Relaxed point defects in NaBaSn (Imm2)

Each is one defect in a periodic cell, named by the atoms that it adds and removes. Nearby atoms may have rearranged, and its site needn't be the most stable one. Unless it was free, the lattice is the bulk crystal's, which may come from another functional.

One interstitial Zn atom (Ba16Na16Sn16Zn, charge +1, atomic moments summing to 0.3 μB), loosely relaxed in r2SCAN:
49
Lattice="0 -8.0871 -9.4075 0 8.0871 -9.4075 11.0916 -8.0871 0" pbc="T T T"
Sn 8.451 -6.078 -17.252
Sn 2.679 -1.625 -17.274
Ba 5.613 -4.11 -15.885
Ba 11.085 -8.019 -15.343
Na 2.823 -5.755 -14.264
Na 2.76 -2.355 -14.161
Na 8.285 -5.831 -14.087
Na 8.303 -2.36 -14.092
Sn 0.041 -2.432 -12.566
Sn 5.547 -5.658 -12.513
Sn 11.075 -5.578 -12.537
Sn 5.542 -2.578 -12.494
Ba 2.978 -0.073 -11.271
Ba 2.707 -8.091 -11.212
Ba 8.099 -0.049 -11.165
Ba 8.485 -8.041 -11.092
Ba 8.502 -12.045 -10.751
Ba 2.779 -4.12 -10.672
Ba 8.326 -4.075 -10.592
Ba 2.596 4.086 -10.64
Na 5.565 2.683 -9.937
Na 0.009 -6.282 -9.522
Na 5.546 -9.871 -9.405
Na 5.601 -6.406 -9.425
Na 0.085 -1.759 -9.396
Na 10.943 -1.592 -9.378
Na 5.4 -1.834 -9.323
Na 0.224 1.664 -9.324
Zn 6.207 0.74 -8.14
Sn 3.478 1.221 -7.958
Sn 2.764 -6.607 -7.92
Sn 8.376 -9.728 -7.836
Sn 8.451 -6.482 -7.83
Sn 2.729 -1.715 -7.705
Sn 8.094 -1.42 -7.71
Ba 5.57 -4.157 -6.559
Ba 11.054 -12.071 -6.506
Ba 10.839 -3.861 -6.512
Ba 5.582 -8.203 -6.052
Ba 0.006 -0.051 -5.876
Ba 5.44 -0.294 -5.325
Na 2.73 -5.885 -4.797
Na 8.342 -5.878 -4.735
Na 2.672 -2.569 -4.619
Na 8.272 -2.338 -4.601
Sn 5.494 -5.84 -3.414
Sn 0.062 2.544 -3.27
Sn 11.015 -10.546 -3.055
Sn 5.493 -2.845 -2.998

One interstitial Cu atom (Ba16CuNa16Sn16, charge +1), loosely relaxed in r2SCAN:
49
Lattice="0 -8.0871 -9.4075 0 8.0871 -9.4075 11.0916 -8.0871 0" pbc="T T T"
Sn 8.419 -6.408 -17.302
Sn 2.826 -1.486 -17.243
Ba 5.612 -3.934 -15.914
Ba 11.055 -8.095 -15.439
Na 2.796 1.682 -14.31
Na 2.835 -5.747 -14.153
Na 8.466 -5.634 -14.092
Na 8.348 -2.267 -14.128
Na 2.774 -2.231 -14.113
Sn 11.066 -10.531 -12.572
Sn 5.642 -5.461 -12.587
Sn 5.584 -2.356 -12.553
Sn 0.122 2.445 -12.487
Ba 2.731 -8.173 -11.394
Ba 8.403 -8.007 -11.251
Ba 8.387 -0.013 -11.224
Ba 2.829 0.068 -11.154
Ba 8.307 -12.076 -10.733
Ba 2.822 -4.035 -10.749
Ba 8.356 -4.011 -10.587
Ba 2.786 4.009 -10.262
Na 5.572 -9.748 -9.492
Na 0.043 -6.263 -9.507
Na 5.566 -6.343 -9.52
Na 0.042 -1.763 -9.422
Na 5.581 -1.704 -9.381
Na 5.656 1.782 -9.446
Na 0.047 6.401 -9.396
Na 0.021 1.678 -9.333
Sn 2.791 -6.514 -8.005
Sn 8.389 -9.621 -7.883
Sn 8.353 -6.52 -7.852
Sn 8.364 -1.463 -7.876
Sn 2.849 1.513 -7.804
Sn 2.844 -1.555 -7.731
Ba 5.476 -4.098 -6.581
Ba 0.095 -4.014 -6.517
Ba 11.036 -4.041 -6.498
Ba 5.652 -8.075 -6.042
Ba 5.776 0.253 -5.99
Ba 0.122 -0.054 -5.846
Cu 3.712 -1.764 -5.315
Na 8.24 -2.282 -4.756
Na 8.283 -5.806 -4.72
Na 2.558 -3.71 -3.987
Sn 5.368 -2.366 -3.266
Sn 11.081 -5.556 -3.202
Sn 5.406 -5.487 -3.166
Sn 11.029 -10.608 -3.058

One interstitial Cu atom (Ba16CuNa16Sn16, charge -3), relaxed in r2SCAN:
49
Lattice="0 -8.0871 -9.4075 0 8.0871 -9.4075 11.0916 -8.0871 0" pbc="T T T"
Sn 8.329 -6.46 -17.251
Sn 2.747 -1.724 -17.249
Ba 5.456 -3.984 -15.906
Ba 0.03 0.001 -15.447
Na 2.783 -5.88 -14.093
Na 8.276 -5.858 -14.139
Na 2.779 -2.237 -14.112
Na 8.262 -2.239 -14.144
Sn 11.069 -10.573 -12.559
Sn 5.537 -5.589 -12.553
Sn 11.065 -5.596 -12.549
Sn 5.527 -1.945 -12.526
Cu 5.471 -8.123 -12.296
Ba 8.336 -0.001 -11.161
Ba 2.544 -8.082 -11.065
Ba 8.494 -8.085 -11.132
Ba 2.727 0.003 -11.115
Ba 8.237 -12.185 -10.735
Ba 2.848 -3.99 -10.722
Ba 8.228 -3.994 -10.738
Ba 2.837 3.986 -10.717
Na 5.525 -9.793 -9.513
Na 5.534 -6.401 -9.509
Na 11.064 -14.273 -9.401
Na 0.018 -1.896 -9.406
Na 11.059 -1.907 -9.404
Na 5.536 -1.73 -9.392
Na 5.538 1.748 -9.389
Na 0.018 1.89 -9.403
Sn 8.335 -9.734 -7.871
Sn 8.339 -6.446 -7.868
Sn 2.751 -6.363 -7.845
Sn 2.766 -1.7 -7.805
Sn 8.326 -1.637 -7.833
Sn 2.771 1.698 -7.809
Ba 11.085 -12.127 -6.502
Ba 5.454 -4.099 -6.515
Ba 11.081 -4.052 -6.503
Ba 5.525 -8.085 -6.14
Ba 5.535 0.003 -6.108
Ba 0.009 0.004 -6.038
Na 2.78 -5.843 -4.706
Na 8.257 -5.838 -4.729
Na 2.791 -2.192 -4.683
Na 8.274 -2.23 -4.727
Sn 5.541 -2.56 -3.152
Sn 11.077 -10.575 -3.146
Sn 5.523 -6.135 -3.115
Sn 11.078 -5.593 -3.134

One interstitial Cu atom (Ba32CuNa32Sn32, charge -1), relaxed in r2SCAN:
97
Lattice="0 16.1742 0 -11.0916 8.0871 -9.4075 -11.0916 8.0871 9.4075" pbc="T T T"
Na -11.1 14.369 -9.397
Na -11.097 17.994 -9.391
Ba -11.112 12.132 -6.49
Ba -11.113 20.24 -6.487
Ba -11.07 8.08 -5.987
Ba -11.082 16.17 -5.983
Na -13.888 10.276 -4.712
Na -8.318 10.393 -4.716
Na -13.893 13.95 -4.689
Na -8.323 13.879 -4.717
Na -13.899 18.391 -4.695
Na -8.316 18.473 -4.728
Na -8.315 21.957 -4.7
Na -13.896 22.059 -4.697
Sn -5.545 13.7 -3.154
Sn -5.541 18.649 -3.153
Sn -11.096 18.657 -3.15
Sn -16.631 21.715 -3.154
Sn -16.631 26.75 -3.154
Sn -5.54 5.603 -3.14
Sn -11.107 10.57 -3.143
Sn -5.542 10.572 -3.143
Sn -11.093 13.693 -3.145
Sn -16.635 14.181 -3.105
Sn -16.634 18.151 -3.106
Sn -11.102 21.782 -3.134
Cu -16.696 24.232 -2.919
Ba -8.329 8.098 -1.799
Ba -2.769 8.099 -1.797
Ba -19.415 16.181 -1.779
Ba -13.845 16.178 -1.781
Ba -8.32 16.187 -1.806
Ba -2.76 16.189 -1.809
Ba -13.696 24.272 -1.766
Ba -19.622 24.27 -1.74
Ba -2.764 4.03 -1.281
Ba -8.316 12.129 -1.283
Ba -2.767 12.132 -1.281
Ba -13.942 12.166 -1.31
Ba -19.334 20.167 -1.311
Ba -13.93 20.164 -1.303
Ba -8.321 20.203 -1.281
Ba -19.327 28.345 -1.317
Na -16.646 22.603 -0.121
Na -16.645 25.896 -0.108
Na -5.548 6.304 -0.016
Na -11.096 9.904 0.011
Na -5.544 9.865 -0.008
Na -11.113 14.391 -0.019
Na -5.543 14.386 -0.023
Na -16.631 14.492 0.012
Na -16.637 17.85 0.016
Na -11.111 17.93 -0.015
Na -22.147 17.95 -0.017
Na -5.541 17.979 -0.006
Na -11.097 22.462 0.006
Na -22.155 30.588 -0.021
Sn -8.336 6.515 1.546
Sn -2.763 6.511 1.55
Sn -8.333 9.659 1.549
Sn -8.332 14.601 1.542
Sn -2.749 14.6 1.54
Sn -8.331 17.744 1.546
Sn -2.745 17.746 1.537
Sn -2.76 9.659 1.552
Sn -19.404 14.6 1.588
Sn -13.859 14.598 1.59
Sn -19.403 17.746 1.592
Sn -13.863 17.745 1.589
Sn -19.407 22.68 1.561
Sn -13.878 22.682 1.552
Sn -19.408 25.839 1.567
Sn -13.876 25.835 1.559
Ba -11.053 12.154 2.925
Ba -16.637 20.24 2.863
Ba -11.054 20.216 2.92
Ba -16.634 28.295 2.861
Ba -5.558 4.116 3.005
Ba -5.55 12.077 2.984
Ba -5.542 8.078 3.32
Ba -5.532 16.166 3.27
Ba -11.106 16.164 3.419
Ba -16.638 24.252 3.408
Ba -11.108 24.256 3.416
Ba -16.63 16.164 3.46
Na -8.28 10.308 4.711
Na -13.855 10.383 4.676
Na -13.853 13.862 4.71
Na -8.27 14.007 4.717
Na -8.278 18.336 4.709
Na -13.851 18.48 4.694
Na -13.864 21.963 4.683
Na -8.29 22.062 4.718
Sn -11.08 10.568 6.255
Sn -11.069 13.693 6.278
Sn -11.068 18.66 6.27
Sn -11.088 21.783 6.262

One interstitial Ni atom (Ba16Na16NiSn16, charge +2, atomic moments summing to 1.1 μB), loosely relaxed in r2SCAN:
49
Lattice="0 -8.0871 -9.4075 0 8.0871 -9.4075 11.0916 -8.0871 0" pbc="T T T"
Sn 8.327 -6.547 -17.259
Sn 2.792 -1.556 -17.191
Ba 5.568 -3.996 -16.043
Ba 0.038 -0.009 -15.343
Na 8.397 -5.856 -14.152
Na 2.828 -5.915 -14.086
Na 2.752 -2.383 -14.091
Na 8.345 -2.377 -14.082
Sn 5.696 -5.64 -12.613
Sn 11.057 -10.582 -12.499
Sn 11.083 -5.588 -12.497
Sn 5.556 -2.642 -12.538
Ni 5.389 -8.077 -12.145
Ba 2.646 0.01 -11.209
Ba 8.431 -0.016 -11.188
Ba 2.511 -8.104 -11.115
Ba 8.447 -8.066 -11.137
Ba 8.356 -12.126 -10.568
Ba 8.375 -4.056 -10.563
Ba 2.742 -4.043 -10.597
Ba 2.737 4.046 -10.59
Na 5.503 -9.651 -9.488
Na 5.519 -6.509 -9.485
Na 11.066 -9.843 -9.371
Na 11.081 -6.325 -9.358
Na 5.534 -1.715 -9.443
Na 5.543 1.708 -9.444
Na 0.009 -6.297 -9.329
Na -0.001 6.278 -9.326
Sn 2.76 -1.536 -7.865
Sn 2.772 1.543 -7.851
Sn 8.272 -9.632 -7.787
Sn 2.8 -6.531 -7.797
Sn 8.286 -6.539 -7.787
Sn 8.314 -1.546 -7.829
Ba 5.55 -4.086 -6.632
Ba 0.026 -4.023 -6.465
Ba 0.021 4.024 -6.441
Ba 5.566 0 -6.082
Ba 5.536 -8.087 -5.874
Ba 11.062 -8.081 -5.948
Na 2.76 -5.69 -4.694
Na 8.342 -5.733 -4.669
Na 2.774 -2.168 -4.717
Na 8.332 -2.236 -4.713
Sn 5.541 -2.439 -3.224
Sn 5.541 -5.448 -3.122
Sn 0.017 -2.508 -3.09
Sn 0.021 2.507 -3.075

One interstitial Ni atom (Ba16Na16NiSn16, charge +4), relaxed in r2SCAN:
49
Lattice="0 -8.0871 -9.4075 0 8.0871 -9.4075 11.0916 -8.0871 0" pbc="T T T"
Sn 8.237 -6.573 -17.305
Sn 2.725 -1.535 -17.208
Ba 5.557 -3.998 -16.143
Ba 0.004 -0.002 -15.343
Na 8.385 -5.744 -14.233
Na 8.347 -2.413 -14.167
Na 2.892 -6.032 -14.067
Na 2.764 -2.424 -14.1
Sn 5.699 -5.693 -12.566
Sn 5.55 -2.734 -12.607
Sn 11.042 -10.6 -12.515
Sn 11.04 -5.581 -12.508
Ni 5.011 -8.087 -12.378
Ba 8.37 -8.088 -11.323
Ba 2.541 0.002 -11.298
Ba 8.378 -0.001 -11.317
Ba 2.343 -8.091 -11.119
Ba 8.363 -12.112 -10.592
Ba 2.712 -4.076 -10.646
Ba 8.36 -4.068 -10.592
Ba 2.712 4.057 -10.637
Na 5.424 -9.623 -9.52
Na 5.433 -6.549 -9.52
Na 5.474 -1.704 -9.548
Na 5.477 1.696 -9.538
Na 10.978 -9.807 -9.389
Na 10.978 -6.372 -9.383
Na 10.996 -14.379 -9.334
Na 10.989 -1.801 -9.337
Sn 2.705 -1.518 -7.909
Sn 8.232 -1.517 -7.891
Sn 2.705 1.51 -7.908
Sn 8.188 -9.581 -7.828
Sn 2.731 -6.559 -7.801
Sn 8.192 -6.583 -7.829
Ba 5.554 -4.084 -6.73
Ba 0.2 -4.001 -6.504
Ba 0.198 3.999 -6.503
Ba 5.518 0.001 -6.136
Ba 11.06 -8.089 -5.943
Ba 5.476 -8.087 -5.839
Na 8.343 -5.672 -4.753
Na 8.376 -2.339 -4.823
Na 2.763 -5.66 -4.688
Na 2.888 -2.053 -4.661
Sn 5.544 -5.358 -3.182
Sn 5.689 -2.396 -3.161
Sn 11.076 -10.631 -3.115
Sn 11.074 -5.553 -3.108

One interstitial Ni atom (Ba16Na16NiSn16, atomic moments summing to 1.2 μB), relaxed in r2SCAN:
49
Lattice="0 -8.0871 -9.4075 0 8.0871 -9.4075 11.0916 -8.0871 0" pbc="T T T"
Sn 8.321 -6.528 -17.223
Sn 2.766 -1.56 -17.233
Ba 5.546 -3.94 -15.914
Ba 0.011 -0.001 -15.348
Na 2.812 -5.875 -14.08
Na 8.295 -5.852 -14.087
Na 2.774 -2.287 -14.076
Na 8.321 -2.281 -14.079
Sn 11.082 -10.588 -12.531
Sn 5.555 -5.583 -12.484
Sn 11.073 -5.588 -12.521
Sn 5.553 -2.193 -12.498
Ni 5.52 -8.071 -12.332
Ba 2.602 -8.085 -11.159
Ba 8.447 -8.082 -11.158
Ba 2.79 -0.004 -11.191
Ba 8.281 0.001 -11.19
Ba 8.3 -12.166 -10.64
Ba 2.802 -4.005 -10.625
Ba 8.31 -4.012 -10.622
Ba 2.808 3.998 -10.642
Na 5.53 -9.683 -9.489
Na 5.531 -6.479 -9.48
Na 11.072 -14.395 -9.39
Na 0.01 -1.77 -9.41
Na 11.075 -1.765 -9.395
Na 5.542 -1.725 -9.363
Na 5.541 1.716 -9.374
Na 0.013 1.758 -9.405
Sn 8.319 -9.647 -7.83
Sn 2.765 -6.532 -7.832
Sn 8.319 -6.535 -7.836
Sn 2.761 -1.554 -7.81
Sn 8.322 -1.554 -7.809
Sn 2.764 1.557 -7.818
Ba 5.545 -4.147 -6.486
Ba 0 -4.038 -6.463
Ba 0.009 4.035 -6.463
Ba 5.536 0.002 -6.054
Ba 5.55 -8.091 -5.993
Ba 11.088 -8.085 -5.944
Na 2.766 -5.811 -4.675
Na 8.328 -5.815 -4.678
Na 2.806 -2.209 -4.676
Na 8.301 -2.232 -4.689
Sn 5.548 -5.912 -3.099
Sn 0.026 -2.498 -3.11
Sn 5.557 -2.469 -3.103
Sn 0.024 2.497 -3.102

One interstitial Ni atom (Ba16Na16NiSn16, charge -2), relaxed in r2SCAN:
49
Lattice="0 -8.0871 -9.4075 0 8.0871 -9.4075 11.0916 -8.0871 0" pbc="T T T"
Sn 8.31 -6.517 -17.271
Sn 2.717 -1.589 -17.257
Ba 5.474 -3.974 -15.849
Ba 11.058 -8.087 -15.416
Na 8.307 -5.774 -14.16
Na 2.816 -6.004 -14.079
Na 2.787 -2.191 -14.095
Na 8.246 -2.222 -14.128
Sn 11.073 -10.572 -12.577
Sn 5.557 -5.646 -12.588
Sn 11.067 -5.602 -12.572
Sn 5.513 -1.852 -12.518
Ni 5.19 -8.108 -12.264
Ba 8.292 -8.092 -11.266
Ba 2.664 0.001 -11.17
Ba 8.366 -0.004 -11.194
Ba 2.516 -8.09 -11.146
Ba 2.89 -3.996 -10.787
Ba 2.884 3.993 -10.784
Ba 8.184 -12.177 -10.74
Ba 8.18 -4.004 -10.743
Na 5.462 -9.733 -9.564
Na 5.464 -6.446 -9.564
Na 11.041 -9.924 -9.463
Na 11.043 -6.25 -9.458
Na 11.045 -14.293 -9.419
Na 11.041 -1.88 -9.422
Na 5.519 -1.682 -9.396
Na 5.521 1.692 -9.399
Sn 8.272 -9.675 -7.908
Sn 2.72 -6.496 -7.855
Sn 8.272 -6.51 -7.92
Sn 8.307 -1.578 -7.852
Sn 2.728 -1.572 -7.828
Sn 2.732 1.576 -7.834
Ba 5.472 -4.105 -6.453
Ba 0.071 -4.014 -6.475
Ba 0.069 4.019 -6.472
Ba 5.524 -8.087 -6.145
Ba 11.031 -8.084 -6.038
Ba 5.561 0.002 -6.035
Na 2.787 -5.893 -4.691
Na 8.246 -5.864 -4.724
Na 8.307 -2.319 -4.744
Na 2.831 -2.083 -4.665
Sn 11.077 -10.592 -3.163
Sn 11.073 -5.582 -3.157
Sn 5.563 -2.476 -3.182
Sn 5.514 -6.233 -3.11

One interstitial Ni atom (Ba16Na16NiSn16, charge -4), relaxed in r2SCAN:
49
Lattice="0 -8.0871 -9.4075 0 8.0871 -9.4075 11.0916 -8.0871 0" pbc="T T T"
Sn 8.354 -6.455 -17.212
Sn 2.763 -1.705 -17.217
Ba 5.487 -3.99 -15.875
Ba 0.049 0.003 -15.396
Na 2.791 -5.865 -14.078
Na 8.295 -5.828 -14.108
Na 2.812 -2.247 -14.073
Na 8.262 -2.241 -14.1
Sn 5.545 -5.6 -12.545
Sn 11.087 -5.592 -12.529
Sn 0.002 -2.492 -12.543
Sn 5.54 -1.878 -12.475
Ni 5.49 -8.098 -12.166
Ba 2.68 -8.09 -11.088
Ba 8.378 -8.087 -11.128
Ba 2.722 0.004 -11.089
Ba 8.374 -0.002 -11.117
Ba 8.223 -12.184 -10.72
Ba 2.888 -3.996 -10.698
Ba 8.222 -3.992 -10.717
Ba 2.886 3.994 -10.697
Na 5.538 -9.757 -9.509
Na 5.541 -6.422 -9.51
Na 0.004 -6.217 -9.386
Na 0.009 -1.873 -9.397
Na 0.015 1.87 -9.396
Na 0 6.214 -9.387
Na 5.552 -1.709 -9.338
Na 5.553 1.714 -9.333
Sn 8.346 -9.75 -7.833
Sn 2.767 -6.377 -7.81
Sn 8.353 -6.431 -7.838
Sn 2.773 -1.687 -7.785
Sn 8.351 -1.637 -7.798
Sn 2.777 1.683 -7.785
Ba 11.087 -12.129 -6.487
Ba 5.481 -4.09 -6.473
Ba 11.087 -4.049 -6.488
Ba 5.554 -8.083 -6.12
Ba 0.019 0.001 -6.002
Ba 5.559 0.003 -5.981
Na 2.81 -5.83 -4.662
Na 8.255 -5.839 -4.694
Na 8.294 -2.253 -4.7
Na 2.791 -2.217 -4.673
Sn 11.088 -10.578 -3.127
Sn 5.537 -6.206 -3.06
Sn 11.088 -5.594 -3.118
Sn 5.543 -2.504 -3.144

One interstitial Ni atom (Ba16Na16NiSn16, charge -1, atomic moments summing to 0.8 μB), relaxed in r2SCAN:
49
Lattice="0 -8.0871 -9.4075 0 8.0871 -9.4075 11.0916 -8.0871 0" pbc="T T T"
Sn 8.297 -6.529 -17.287
Sn 2.724 -1.572 -17.274
Ba 5.511 -3.931 -15.87
Ba 11.068 -8.083 -15.415
Na 8.284 -5.82 -14.171
Na 2.779 -5.893 -14.113
Na 2.746 -2.208 -14.108
Na 8.279 -2.217 -14.118
Sn 11.054 -10.575 -12.578
Sn 5.52 -5.638 -12.577
Sn 11.044 -5.596 -12.572
Sn 5.495 -1.975 -12.534
Ni 5.414 -8.133 -12.313
Ba 2.574 -8.083 -11.179
Ba 8.384 -8.095 -11.229
Ba 2.69 0.002 -11.188
Ba 8.302 -0.002 -11.209
Ba 8.226 -12.175 -10.716
Ba 2.831 -3.982 -10.717
Ba 8.207 -4.008 -10.728
Ba 2.816 3.98 -10.707
Na 5.494 -6.471 -9.551
Na 11.052 -9.881 -9.456
Na 5.49 -9.73 -9.548
Na 11.046 -6.287 -9.453
Na 11.05 -14.353 -9.439
Na 11.043 -1.816 -9.45
Na 5.506 -1.692 -9.387
Na 5.508 1.717 -9.385
Sn 8.292 -9.66 -7.887
Sn 2.731 -6.513 -7.871
Sn 8.288 -6.522 -7.897
Sn 8.295 -1.573 -7.864
Sn 2.718 -1.566 -7.826
Sn 2.716 1.564 -7.839
Ba 5.51 -4.147 -6.486
Ba 11.09 -4.056 -6.499
Ba 0.007 -4.022 -6.493
Ba 5.511 -8.086 -6.104
Ba 5.545 0 -6.067
Ba 11.041 -8.082 -5.993
Na 2.745 -5.862 -4.704
Na 8.269 -5.857 -4.716
Na 8.285 -2.267 -4.745
Na 2.803 -2.177 -4.685
Sn 11.087 -10.592 -3.158
Sn 11.079 -5.579 -3.151
Sn 5.538 -2.531 -3.164
Sn 5.492 -6.102 -3.125

One interstitial Ni atom (Ba16Na16NiSn16, charge +1, atomic moments summing to 1.6 μB), relaxed in r2SCAN:
49
Lattice="0 -8.0871 -9.4075 0 8.0871 -9.4075 11.0916 -8.0871 0" pbc="T T T"
Sn 8.314 -6.544 -17.276
Sn 2.766 -1.556 -17.238
Ba 5.528 -3.97 -16.013
Ba 0.007 -0.004 -15.364
Na 2.796 -5.923 -14.123
Na 8.314 -5.843 -14.149
Na 2.744 -2.344 -14.112
Na 8.329 -2.338 -14.114
Sn 5.568 -5.607 -12.573
Sn 11.062 -10.586 -12.542
Sn 11.059 -5.596 -12.538
Sn 5.544 -2.477 -12.549
Ni 5.44 -8.08 -12.31
Ba 2.547 -8.092 -11.156
Ba 8.418 -8.091 -11.188
Ba 2.741 -0.002 -11.24
Ba 8.297 -0.005 -11.235
Ba 8.332 -12.136 -10.616
Ba 2.742 -4.036 -10.637
Ba 8.336 -4.039 -10.613
Ba 2.74 4.033 -10.631
Na 5.506 -9.679 -9.511
Na 5.514 -6.489 -9.516
Na 11.069 -14.402 -9.389
Na 11.064 -9.835 -9.413
Na 11.068 -6.341 -9.41
Na 11.059 -1.768 -9.387
Na 5.529 -1.739 -9.435
Na 5.53 1.733 -9.439
Sn 8.307 -1.558 -7.856
Sn 2.753 -1.55 -7.867
Sn 2.755 1.544 -7.876
Sn 8.279 -9.641 -7.835
Sn 2.773 -6.532 -7.839
Sn 8.283 -6.541 -7.843
Ba 5.525 -4.115 -6.599
Ba 0.008 -4.028 -6.493
Ba 0.008 4.028 -6.49
Ba 5.538 0 -6.101
Ba 11.061 -8.09 -5.973
Ba 5.527 -8.085 -5.931
Na 8.329 -5.758 -4.712
Na 2.74 -5.746 -4.707
Na 8.315 -2.252 -4.736
Na 2.802 -2.169 -4.711
Sn 5.568 -2.467 -3.161
Sn 5.539 -5.61 -3.14
Sn 0.014 -2.502 -3.129
Sn 0.009 2.492 -3.124

One interstitial Co atom (Ba16CoNa16Sn16, charge +3), relaxed in r2SCAN:
49
Lattice="0 -8.0871 -9.4075 0 8.0871 -9.4075 11.0916 -8.0871 0" pbc="T T T"
Sn 8.312 -6.552 -17.299
Sn 2.79 -1.542 -17.232
Ba 5.51 -3.987 -16.169
Ba 0.002 -0.003 -15.367
Na 2.738 -5.905 -14.189
Na 8.262 -5.908 -14.155
Na 2.686 -2.438 -14.143
Na 8.306 -2.407 -14.117
Sn 5.514 -5.661 -12.59
Sn 5.513 -2.76 -12.644
Sn 11.001 -10.592 -12.532
Sn 11.004 -5.584 -12.53
Co 5.534 -8.088 -12.353
Ba 2.572 0.004 -11.276
Ba 2.599 -8.087 -11.187
Ba 8.429 -8.084 -11.178
Ba 8.529 -0.001 -11.239
Ba 8.359 -12.134 -10.561
Ba 8.358 -4.053 -10.556
Ba 2.657 -4.043 -10.605
Ba 2.659 4.028 -10.59
Na 5.523 -1.698 -9.55
Na 5.507 -9.619 -9.498
Na 5.513 -6.551 -9.502
Na 5.528 1.691 -9.549
Na 11.027 -9.826 -9.376
Na 0.04 -6.333 -9.354
Na 11.027 -6.347 -9.373
Na 0.027 6.332 -9.357
Sn 2.749 -1.533 -7.93
Sn 8.302 -1.54 -7.882
Sn 2.749 1.526 -7.936
Sn 8.234 -9.621 -7.792
Sn 2.8 -6.547 -7.83
Sn 8.243 -6.548 -7.797
Ba 5.503 -4.109 -6.752
Ba 11.018 -12.133 -6.498
Ba 11.017 -4.045 -6.489
Ba 5.502 -0.002 -6.143
Ba 11.034 -8.086 -5.973
Ba 5.501 -8.084 -5.841
Na 2.738 -2.185 -4.78
Na 8.305 -5.679 -4.709
Na 2.683 -5.65 -4.737
Na 8.248 -2.181 -4.737
Sn 5.505 -5.331 -3.226
Sn 5.491 -2.426 -3.178
Sn 11.076 -10.598 -3.125
Sn 11.071 -5.584 -3.116

One interstitial Co atom (Ba16CoNa16Sn16, charge +1, atomic moments summing to 1.8 μB), loosely relaxed in r2SCAN:
49
Lattice="0 -8.0871 -9.4075 0 8.0871 -9.4075 11.0916 -8.0871 0" pbc="T T T"
Sn 8.326 -6.543 -17.23
Sn 2.78 -1.554 -17.208
Ba 5.533 -3.981 -15.984
Ba 0.034 -0.003 -15.327
Na 2.836 -5.95 -14.084
Na 8.28 -5.877 -14.1
Na 2.773 -2.362 -14.072
Na 8.329 -2.347 -14.077
Sn 11.07 -10.587 -12.508
Sn 5.555 -5.596 -12.5
Sn 11.049 -5.59 -12.496
Sn 5.566 -2.456 -12.522
Co 5.456 -8.091 -12.353
Ba 8.433 -8.092 -11.17
Ba 2.731 -0.002 -11.23
Ba 8.337 0.014 -11.232
Ba 2.565 -8.076 -11.134
Ba 8.34 -12.133 -10.592
Ba 2.784 -4.046 -10.622
Ba 8.326 -4.046 -10.585
Ba 2.78 4.044 -10.638
Na 5.52 -9.673 -9.503
Na 5.523 -6.518 -9.478
Na 11.068 -9.837 -9.373
Na 11.063 -6.34 -9.371
Na 11.082 -1.756 -9.365
Na 5.544 -1.706 -9.425
Na 5.544 1.719 -9.433
Na 11.088 -14.41 -9.346
Sn 2.756 1.545 -7.862
Sn 8.289 -9.635 -7.784
Sn 2.779 -6.538 -7.795
Sn 8.292 -6.546 -7.792
Sn 2.754 -1.541 -7.848
Sn 8.33 -1.545 -7.815
Ba 5.531 -4.099 -6.573
Ba 0.03 -4.038 -6.444
Ba 0.054 4.036 -6.444
Ba 5.569 0 -6.111
Ba 5.543 -8.082 -5.887
Ba 11.081 -8.089 -5.939
Na 2.763 -5.728 -4.666
Na 8.343 -5.717 -4.685
Na 8.306 -2.224 -4.702
Na 2.844 -2.141 -4.673
Sn 5.579 -5.621 -3.119
Sn 0.017 -2.499 -3.092
Sn 5.601 -2.501 -3.138
Sn 0.02 2.496 -3.084

One interstitial Co atom (Ba16CoNa16Sn16, charge -1, atomic moments summing to 1.9 μB), relaxed in r2SCAN:
49
Lattice="0 -8.0871 -9.4075 0 8.0871 -9.4075 11.0916 -8.0871 0" pbc="T T T"
Sn 8.329 -6.526 -17.233
Sn 2.762 -1.569 -17.226
Ba 5.535 -3.951 -15.853
Ba 0.02 0 -15.362
Na 2.82 -5.916 -14.072
Na 8.272 -5.905 -14.086
Na 2.775 -2.265 -14.066
Na 8.312 -2.282 -14.068
Sn 11.081 -10.58 -12.535
Sn 11.076 -5.599 -12.528
Sn 5.554 -5.539 -12.507
Sn 5.543 -2.087 -12.492
Co 5.531 -8.047 -12.364
Ba 2.772 -0.002 -11.177
Ba 8.297 -0.004 -11.182
Ba 2.622 -8.087 -11.146
Ba 8.441 -8.083 -11.147
Ba 8.267 -12.161 -10.68
Ba 2.832 -4.014 -10.662
Ba 8.287 -4.016 -10.665
Ba 2.851 4.01 -10.678
Na 5.534 -9.691 -9.48
Na 5.533 -6.451 -9.49
Na 11.075 -14.405 -9.404
Na 11.086 -9.865 -9.407
Na 11.086 -1.782 -9.404
Na 5.543 -1.743 -9.357
Na 5.544 1.714 -9.366
Na 0.002 1.78 -9.4
Sn 8.318 -9.659 -7.822
Sn 2.763 -6.523 -7.826
Sn 8.316 -6.522 -7.829
Sn 2.747 -1.563 -7.806
Sn 8.332 -1.566 -7.814
Sn 2.751 1.563 -7.814
Ba 0.007 -4.043 -6.454
Ba 0.008 4.038 -6.451
Ba 5.543 -4.137 -6.417
Ba 5.558 0.008 -6.093
Ba 5.561 -8.088 -6.022
Ba 11.079 -8.09 -5.954
Na 2.772 -5.834 -4.663
Na 8.313 -5.827 -4.664
Na 2.823 -2.174 -4.664
Na 8.279 -2.183 -4.675
Sn 5.541 -6.03 -3.085
Sn 0.032 -2.498 -3.119
Sn 5.557 -2.472 -3.092
Sn 0.023 2.492 -3.111
